Relaxed surfaces of LiGaTe2 (I-42d)

Miller indices refer to the conventional cell with roughly a = 6.3 Å, c = 11.7 Å. A slab's termination, or an adsorbate's site, needn't be the most stable one. Unless it was free, the lattice is the bulk crystal's, which may come from another functional.

A (110) slab (6 Ga, 6 Li and 12 Te atoms), relaxed in r2SCAN+rVV10:
24
Lattice="7.3896 0 0 -1.9603 7.1248 0 0 0 25.5945" pbc="T T F"
Te 2.929 6.3 6.748
Te 0.048 2.624 7.201
Li 2.649 3.704 7.491
Ga 6.952 0.124 7.715
Li 1.9 7.018 9.193
Ga -0.922 3.562 9.44
Te -0.732 6.192 9.379
Te 4.013 2.644 9.59
Te 0.291 2.708 11.611
Ga 2.784 3.522 11.738
Te 2.9 6.141 11.667
Li -1.91 7.103 11.699
Te 3.88 2.579 13.927
Li -0.93 3.541 13.895
Ga 1.804 7.084 13.856
Te -0.689 6.27 13.984
Te 3.033 6.206 16.005
Ga 0.058 -0.001 16.155
Te 0.248 2.629 16.216
Li 2.881 3.455 16.402
Ga 5.972 3.687 17.879
Li 3.629 0.141 18.104
Te -0.933 6.187 18.393
Te 3.91 2.737 18.846

A (101) slab (6 Ga, 6 Li and 12 Te atoms), relaxed in r2SCAN+rVV10 with the first 10 atoms held:
24
Lattice="6.334 0 0 -3.167 6.6765 0 0 0 30.2057" pbc="T T F"
Te 1.584 5.763 11.924
Li 3.167 3.672 12.706
Te 1.486 1.627 13.403
Li 0 6.259 14.1
Te -1.584 4.168 14.883
Ga 0 2.17 15.494
Te 4.848 0.125 16.191
Ga 3.167 4.757 16.888
Te 1.584 2.758 17.5
Li 3.167 0.667 18.282
Te 1.106 4.585 7.544
Li 2.958 6.405 7.651
Li 2.831 2.922 8.793
Te 1.641 0.528 9.362
Ga 0.106 5.142 9.835
Te -1.467 3.156 10.613
Ga -0.017 1.089 11.326
Te -1.711 5.305 18.989
Li 0.096 3.406 19.76
Te 4.867 1.219 20.388
Ga 3.169 5.783 21.128
Ga 2.807 1.617 21.843
Te 1.626 3.872 22.039
Te -1.52 6.388 23.045

A (102) slab (10 Ga, 10 Li and 20 Te atoms), relaxed in r2SCAN+rVV10:
40
Lattice="6.334 0 0 0 17.2819 0 0 0 23.009" pbc="T T F"
Te 4.735 2.287 6.809
Te 4.47 15.023 6.894
Te 4.978 6.384 6.995
Te 4.702 10.561 7.213
Li 6.116 12.979 7.389
Li 5.995 17.192 7.369
Ga 6.006 4.133 7.821
Ga 6.044 8.504 7.916
Li 3.375 1.93 9.185
Ga 3.361 14.96 9.162
Li 3.312 6.234 9.269
Te 1.736 12.832 9.303
Te 1.69 17.025 9.255
Te 1.734 8.483 9.447
Ga 3.192 10.708 9.366
Te 1.616 4.121 9.489
Ga 0.126 16.986 11.334
Li 0.024 12.701 11.396
Te 4.801 14.937 11.407
Te 4.933 1.838 11.504
Te 4.71 10.479 11.504
Te 4.801 6.021 11.602
Li 0.024 8.257 11.613
Ga 0.126 3.972 11.675
Te 1.616 16.837 13.52
Ga 3.192 10.25 13.643
Te 1.734 12.474 13.562
Te 1.736 8.125 13.706
Li 3.312 14.723 13.74
Li 3.375 1.745 13.824
Te 1.69 3.932 13.754
Ga 3.361 5.997 13.847
Ga 6.044 12.453 15.093
Ga 6.006 16.825 15.188
Li 5.995 3.765 15.64
Li 6.116 7.979 15.62
Te 4.702 10.396 15.796
Te 4.978 14.574 16.014
Te 4.47 5.934 16.115
Te 4.735 1.389 16.2

A (211) slab (8 Ga, 8 Li and 16 Te atoms), relaxed in r2SCAN+rVV10 with the first 14 atoms held:
32
Lattice="7.3896 0 0 -0.7543 11.5878 0 0 0 26.2236" pbc="T T F"
Te 5.885 3.218 10.832
Ga 6.635 9.857 11.261
Te 4.151 10.601 11.647
Li 5.655 5.706 11.949
Te 3.087 6.551 12.378
Li 4.675 1.554 12.638
Te 2.107 2.453 12.94
Ga 2.941 8.991 13.326
Te 0.456 9.789 13.586
Ga 1.96 4.84 14.015
Te 6.866 5.584 14.401
Li 0.98 0.689 14.703
Te 5.802 1.534 15.132
Li 6.635 8.126 15.392
Te 4.908 1.08 7.069
Li 0.129 1.574 7.682
Te 2.029 3.92 8.743
Ga 4.346 2.734 8.815
Li 3.193 10.983 9.113
Te 0.46 11.553 9.617
Te 6.516 7.602 10.019
Li 1.49 6.414 10.171
Ga 1.003 2.358 10.601
Ga 5.275 3.946 15.517
Te 4.1 9.102 15.634
Te 3.019 4.692 16.419
Ga 3.759 11.431 16.84
Te 2.105 0.718 17.259
Li 2.75 7.425 17.262
Te 0.212 7.874 17.966
Ga -0.127 10.333 18.026
Te 5.092 11.297 19.022
